Relaxed crystal structures

TiTeS (P-3m1), relaxed in r2SCAN+rVV10:
{"group": "P-3m1", "cell": {"a": 3.561, "c": 12.499}, "sites": [["Ti", "1a", 0, 0, 0], ["Ti", "1b", 0, 0, 0.5], ["S", "2d", "1/3", "2/3", 0.1082], ["Te", "2d", "1/3", "2/3", 0.6443]]}
